Relaxed surfaces of Ni3V2O8 (R-3m)

Miller indices refer to the conventional cell with roughly a = 5.9 Å, c = 13.8 Å. A slab's termination, or an adsorbate's site, needn't be the most stable one. Unless it was free, the lattice is the bulk crystal's, which may come from another functional.

A (0001) slab (18 Ni, 48 O and 12 V atoms), relaxed in r2SCAN with the first 32 atoms held:
78
Lattice="5.8365 0 0 0 10.1071 0 0 0 28.4456" pbc="T T F"
Ni 1.459 0.84 11.908
Ni 4.377 0.838 11.91
Ni 2.915 3.366 11.909
Ni 1.459 5.891 11.91
Ni 4.377 5.893 11.908
Ni 5.833 8.419 11.909
O 1.388 2.562 13.023
O 4.45 2.563 13.022
O 0 4.968 13.024
O 2.919 5.049 13.026
O 1.531 7.617 13.022
O 4.306 7.616 13.023
O 2.919 10.021 13.024
O 0 10.103 13.026
V 0 3.365 13.607
V 2.918 8.419 13.607
V 2.918 5.05 14.839
V 0 10.103 14.839
O 1.388 0.799 15.423
O 4.45 0.798 15.424
O 0 3.366 15.42
O 2.919 3.447 15.422
O 1.531 5.852 15.424
O 4.306 5.852 15.423
O 2.919 8.419 15.42
O 0 8.5 15.422
Ni 1.459 2.521 16.538
Ni 4.377 2.523 16.536
Ni 5.833 5.049 16.537
Ni 1.459 7.577 16.536
Ni 4.377 7.575 16.538
Ni 2.915 10.103 16.537
Ni 2.942 6.87 7.654
O 3.13 3.084 8.235
O 1.383 6.036 8.178
O 4.446 6.023 8.211
O 4.323 0.682 8.437
O 1.553 0.806 8.458
O 5.82 8.345 8.471
O 0.096 3.491 8.595
O 2.891 8.434 8.584
Ni 1.894 4.287 8.723
V 2.981 1.529 8.923
V 5.794 6.781 8.914
Ni 0.032 0.009 9.35
V 5.791 3.346 10.225
V 2.911 8.455 10.249
O 5.82 1.627 10.698
O 1.457 4.217 10.723
O 5.823 6.722 10.738
O 1.42 9.284 10.742
O 4.407 9.269 10.745
O 2.925 1.67 10.793
O 4.399 4.19 10.787
O 2.909 6.833 10.799
O 2.917 1.662 17.664
O 5.831 1.692 17.716
O 1.414 4.172 17.734
O 4.429 4.174 17.738
O 0.015 6.742 17.672
O 2.916 6.797 17.735
O 1.444 9.269 17.747
O 4.342 9.255 17.729
V 5.813 0.013 18.232
V 2.922 5.039 18.24
Ni 5.834 3.393 19.117
Ni 3.016 8.347 19.067
V 2.911 1.672 19.513
V 0.047 6.727 19.514
O 2.908 5.066 19.803
O 5.758 0.037 19.884
O 1.544 2.475 19.98
O 4.285 2.467 19.967
O 0.024 5.153 19.997
O 4.507 7.51 20.002
O 1.455 7.637 20.166
O 2.846 10.096 20.156
Ni 1.283 9.359 20.839

A (02-21) slab (30 Ni, 80 O and 20 V atoms), relaxed in r2SCAN:
130
Lattice="9.8492 0 0 -3.4552 11.1481 0 0 0 28.0582" pbc="T T F"
O 5.407 1.676 7.222
O 3.679 7.25 7.222
O 3.107 0.959 8.537
O 8.206 1.088 8.495
O 7.381 3.745 8.495
O 1.38 6.534 8.537
O 6.478 6.662 8.495
O 5.653 9.319 8.495
V 4.87 1.51 8.701
V 3.143 7.084 8.701
Ni 5.783 4.848 8.99
Ni 4.056 10.422 8.99
Ni 1.644 1.931 9.238
Ni 0.722 4.906 9.246
Ni -0.084 7.505 9.238
Ni -1.005 10.48 9.246
V 8.169 2.533 9.315
V 6.441 8.107 9.315
O 5.82 0.277 9.537
O 4.955 3.064 9.537
O 4.093 5.851 9.537
O 3.227 8.638 9.537
O 0.143 3.096 9.591
O -1.585 8.67 9.591
O 0.808 0.247 9.776
O -0.92 5.821 9.776
O 7.311 2.268 10.802
O 5.583 7.842 10.802
O 6.424 5.047 10.917
O 4.696 10.621 10.917
O 2.38 2.213 11.029
O 1.493 5.098 11.032
O 0.652 7.787 11.03
O -0.235 10.672 11.032
V 8.091 5.563 11.269
V 6.363 11.137 11.269
Ni 6.515 0.504 11.453
Ni 5.656 3.272 11.454
Ni 4.788 6.078 11.453
Ni 3.928 8.846 11.454
Ni 0.74 3.285 11.575
Ni -0.988 8.859 11.575
V 3.221 1 11.907
V 1.493 6.574 11.907
O 0.001 1.454 12.134
O -0.902 4.374 12.134
O -1.727 7.028 12.134
O -2.63 9.948 12.134
O 4.906 1.521 12.161
O 4.019 4.299 12.25
O 3.178 7.095 12.161
O 2.291 9.873 12.25
O 2.389 0.743 13.365
O 7.287 0.656 13.43
O 1.495 3.518 13.426
O 6.382 3.582 13.429
O 5.559 6.23 13.43
O 0.661 6.317 13.366
O -0.233 9.092 13.426
O 4.654 9.156 13.429
V 3.219 4.052 13.731
V 1.491 9.626 13.731
Ni 0.734 1.754 14.028
Ni 5.661 1.755 14.027
Ni -0.129 4.544 14.026
Ni -0.994 7.328 14.028
Ni 3.933 7.329 14.027
Ni -1.856 10.118 14.026
V 6.374 5.031 14.326
V 4.647 10.605 14.326
O 4.033 2.852 14.626
O 3.211 5.501 14.627
O 8.097 5.565 14.635
O 2.306 8.426 14.626
O 1.483 11.075 14.627
O 6.37 11.139 14.635
O 8.931 2.768 14.693
O 7.203 8.342 14.693
O 5.575 4.785 15.808
O 3.847 10.359 15.807
O 6.413 1.988 15.894
O 1.468 2.053 15.923
O 0.642 4.709 15.923
O -0.26 7.627 15.923
O 4.685 7.562 15.894
O -1.086 10.283 15.923
V 8.097 2.51 16.149
V 6.369 8.084 16.149
Ni 0.732 0.227 16.49
Ni -0.995 5.801 16.49
Ni 5.661 0.236 16.599
Ni 4.804 3.008 16.596
Ni 3.934 5.81 16.599
Ni 3.076 8.582 16.595
V 1.503 3.52 16.785
V -0.225 9.094 16.785
O 8.934 1.297 17.03
O 8.1 3.983 17.03
O 7.206 6.871 17.029
O 6.372 9.557 17.03
O 3.171 4.036 17.138
O 1.443 9.61 17.138
O 4.011 1.24 17.253
O 2.284 6.814 17.253
O 0.673 3.266 18.277
O -1.054 8.84 18.277
O 1.332 0.412 18.467
O 6.364 0.445 18.52
O 5.498 3.233 18.518
O -0.396 5.986 18.467
O 4.636 6.019 18.52
O 3.77 8.807 18.517
V 3.15 0.975 18.739
V 1.422 6.549 18.739
Ni -0.179 1.586 18.814
Ni -0.981 4.165 18.814
Ni -1.907 7.16 18.813
Ni -2.709 9.739 18.814
Ni 3.808 4.237 19.067
Ni 2.081 9.811 19.067
V 6.444 1.999 19.355
V 4.716 7.573 19.354
O 8.209 2.545 19.523
O 6.481 8.119 19.523
O 3.114 2.42 19.559
O 2.21 5.337 19.56
O 1.386 7.994 19.559
O 0.483 10.911 19.56
O 5.906 1.834 20.833
O 4.178 7.408 20.832

A (0001) slab (18 Ni, 48 O and 12 V atoms), relaxed in r2SCAN:
78
Lattice="5.8365 0 0 0 10.1071 0 0 0 30.8372" pbc="T T F"
O 2.918 1.687 7.513
O -0.001 6.741 7.513
V 2.917 1.686 9.085
V 5.835 6.74 9.085
O 1.452 2.532 9.689
O 4.388 2.536 9.685
O 5.833 5.043 9.684
O 1.47 7.59 9.685
O 4.371 7.586 9.689
O 2.915 10.096 9.684
Ni 5.826 1.754 10.776
Ni 1.394 4.182 10.775
Ni 4.442 4.171 10.78
Ni 2.908 6.807 10.776
Ni 1.524 9.225 10.78
Ni 4.313 9.236 10.775
O 1.521 0.871 11.856
O 4.314 0.875 11.855
O 2.921 3.296 11.859
O 1.396 5.929 11.855
O 4.439 5.925 11.856
O 0.003 8.349 11.859
O 0.007 3.365 11.958
O 2.926 8.419 11.958
V 2.915 1.682 12.438
V 5.833 6.736 12.438
V 0.002 3.366 13.758
V 2.92 8.42 13.758
O 2.918 1.682 14.262
O 0.001 1.756 14.317
O 1.395 4.173 14.319
O 4.444 4.172 14.319
O 0 6.735 14.262
O 2.919 6.809 14.317
O 1.526 9.225 14.319
O 4.314 9.227 14.319
Ni 1.459 0.839 15.417
Ni 4.377 0.839 15.42
Ni 2.916 3.366 15.419
Ni 1.459 5.892 15.42
Ni 4.377 5.893 15.417
Ni 5.835 8.419 15.419
O 1.395 2.558 16.518
O 4.444 2.559 16.518
O 0.001 4.975 16.521
O 1.526 7.613 16.518
O 4.314 7.611 16.518
O 2.919 10.029 16.521
O 2.918 5.049 16.575
O 0 10.103 16.575
V 0.002 3.365 17.079
V 2.92 8.418 17.079
V 2.915 5.049 18.399
V 5.833 10.102 18.399
O 0.007 3.366 18.879
O 2.926 8.42 18.879
O 1.396 0.802 18.982
O 4.439 0.806 18.981
O 2.921 3.435 18.978
O 1.521 5.86 18.981
O 4.314 5.856 18.982
O 0.003 8.489 18.978
Ni 1.394 2.549 20.062
Ni 4.442 2.56 20.057
Ni 5.826 4.977 20.062
Ni 1.524 7.613 20.057
Ni 4.313 7.602 20.062
Ni 2.908 10.031 20.062
O 1.452 4.199 21.148
O 4.371 9.253 21.148
O 5.833 1.688 21.153
O 4.388 4.195 21.152
O 2.915 6.742 21.153
O 1.47 9.249 21.152
V 2.917 5.045 21.752
V 5.835 10.098 21.752
O 2.918 5.044 23.325
O -0.001 10.097 23.325

A (01-12) slab (12 Ni, 32 O and 8 V atoms), relaxed in r2SCAN with the first 21 atoms held:
52
Lattice="5.7249 0 0 0 5.8365 0 0 0 30.8341" pbc="T T F"
O 5.43 0 11.48
V 4.015 0 12.433
O 1.036 1.388 13.438
O 4.014 1.388 13.425
Ni 5.388 2.915 13.432
O 1.035 4.45 13.438
O 4.016 4.45 13.425
V 1.036 0 14.431
O 5.346 0 15.384
O 2.501 0 15.499
Ni 3.902 1.459 15.474
O 5.3 2.919 15.45
Ni 3.899 4.377 15.475
O 2.455 2.919 15.565
V 1.04 2.918 16.518
O 1.041 1.531 17.511
O 3.785 1.531 17.524
O 1.039 4.306 17.511
O 3.786 4.306 17.524
Ni 2.413 5.833 17.517
V 3.786 2.918 18.516
O 2.698 2.927 7.28
O 5.493 2.928 7.308
O 3.133 0.01 7.373
Ni 4.108 1.553 7.459
Ni 4.105 4.306 7.471
V 1.253 2.921 8.269
O 1.279 1.538 9.273
O 1.278 4.301 9.278
Ni 2.66 5.832 9.298
O 4.031 1.542 9.431
O 4.033 4.298 9.438
V 4.009 2.918 10.427
O 2.567 2.918 11.336
O 2.551 0.001 11.358
Ni 1.154 1.451 11.374
O 5.497 2.918 11.44
Ni 1.157 4.385 11.376
O 2.339 0.014 19.521
O 2.369 2.928 19.461
Ni 0.926 1.412 19.575
O 5.258 2.884 19.585
Ni 0.906 4.344 19.56
O 5.208 5.76 19.715
V 3.772 0.142 20.624
O 3.819 1.588 21.432
O 0.928 1.209 21.647
Ni 5.329 2.674 21.603
O 0.662 4.223 21.603
O 3.267 4.927 21.903
V 1.513 5.527 22.365
O 1.274 5.508 23.92

A (12-32) slab (18 Ni, 48 O and 12 V atoms, net moment 0.2 μB), relaxed in r2SCAN with the first 33 atoms held:
78
Lattice="8.1756 0 0 -3.8515 9.0649 0 0 0 27.3558" pbc="T T F"
V -2.811 7.633 11.385
Ni -1.849 4.425 11.834
O 4.275 4.392 11.751
O -1.82 8.949 11.831
O 2.452 8.968 11.841
O 0.207 4.46 11.922
V 7.293 1.219 12.287
O 2.224 2.571 12.747
O 4.374 7.212 12.708
Ni 4.246 2.602 12.756
O 6.268 2.634 12.767
O 0.266 7.057 12.806
Ni 2.319 7.135 12.757
V 1.198 3.986 13.227
O 0.108 0.745 13.593
Ni 2.16 0.778 13.676
O -1.714 5.32 13.682
O 2.189 5.301 13.673
O 4.217 0.813 13.764
V -0.725 6.636 14.128
O 4.275 3.41 14.647
Ni 6.328 3.488 14.599
O 0.208 3.565 14.55
O 2.382 7.988 14.589
Ni 4.404 8.019 14.598
O -1.75 8.051 14.609
V 5.207 0.338 15.069
O 0.266 6.163 15.435
O 2.295 1.673 15.524
O 6.198 1.654 15.515
Ni 2.318 6.195 15.517
O 4.374 6.231 15.606
V 3.284 2.989 15.97
O 0.049 8.788 7.198
O 4.529 2.584 8.064
O -1.689 6.937 8.078
Ni 2.723 2.427 8.346
V -0.754 8.305 8.482
O 2.03 0.764 8.975
O 6.409 0.825 9.121
Ni -2.161 5.448 9.096
O 4.124 5.318 9.182
Ni 0.127 0.753 9.26
V 5.378 2.219 9.476
O 0.392 7.828 9.747
O 2.246 3.473 9.889
O 6.277 3.657 9.885
Ni 2.303 8.136 10.046
O 4.344 8.05 10.056
V 3.211 4.827 10.473
O 4.28 1.828 10.745
Ni 2.2 1.699 10.922
O -1.77 6.221 10.881
O 2.21 6.268 10.9
O 0.158 1.663 10.982
Ni 0.218 6.292 11.017
O -1.717 4.298 16.417
Ni 0.256 4.307 16.389
O 2.247 4.392 16.449
O 0.343 8.974 16.352
O 4.408 8.814 16.482
Ni -1.789 8.906 16.594
V 5.449 5.775 16.896
Ni 6.355 2.477 17.332
O 4.329 2.59 17.26
O -1.737 7.05 17.269
O 2.402 6.928 17.43
O 0.066 2.778 17.575
V 3.312 8.417 17.827
Ni 4.183 0.831 18.107
O 6.074 0.757 18.222
O 4.562 5.303 18.231
O 2.317 0.923 18.267
Ni 2.686 5.191 18.272
V 1.244 2.291 18.859
O 4.173 8.12 19.112
O 2.136 3.718 19.232
O 0.437 1.841 20.141
